Relaxed crystal structures

CaTi2SnO6 (P21/m), no spin, relaxed in r2SCAN:
{"group": "P2_1/m", "cell": {"a": 5.47, "b": 7.705, "c": 5.508, "beta": 89.6}, "sites": [["Ca", "2e", 0.019, 0.25, 0.9983], ["Sn", "2e", 0.4776, 0.25, 0.5187], ["Ti", "2c", 0, 0, 0.5], ["Ti", "2b", 0.5, 0, 0], ["O", "2e", 0.4861, 0.25, 0.0556], ["O", "2e", 1.0183, 0.25, 0.4299], ["O", "4f", 0.2706, 0.0378, 0.7287], ["O", "4f", 0.7817, 0.0344, 0.782]]}

Ca2ZrTiSi2O10 (P-1), relaxed in r2SCAN:
{"group": "P-1", "cell": {"a": 5.415, "b": 5.583, "c": 7.252, "alpha": 104.26, "beta": 102.65, "gamma": 106.41}, "sites": [["Ca", "2i", 0.3373, 0.6684, 0.7041], ["Zr", "1a", 0, 0, 0], ["Ti", "1b", 0, 0, 0.5], ["Si", "2i", 0.323, 0.6858, 0.2556], ["O", "2i", 0.0876, 0.9294, 0.7379], ["O", "2i", 0.0943, 0.6815, 0.3733], ["O", "2i", 0.2724, 0.3915, 0.1113], ["O", "2i", 0.323, 0.8888, 0.1289], ["O", "2i", 0.3894, 0.2396, 0.5691]]}

CaPbTi2O6 (Pmn21), relaxed in r2SCAN:
{"group": "Pmn2_1", "cell": {"a": 7.726, "b": 5.536, "c": 5.51}, "sites": [["Ca", "2a", 0, 0.7847, 0.025], ["Pb", "2a", 0, 0.2646, 0.5348], ["Ti", "4b", 0.2476, 0.7491, 0.5355], ["O", "2a", 0, 0.2361, 0.0536], ["O", "2a", 0, 0.7446, 0.4505], ["O", "4b", 0.2286, 0.0219, 0.7405], ["O", "4b", 0.2148, 0.5354, 0.7986]]}
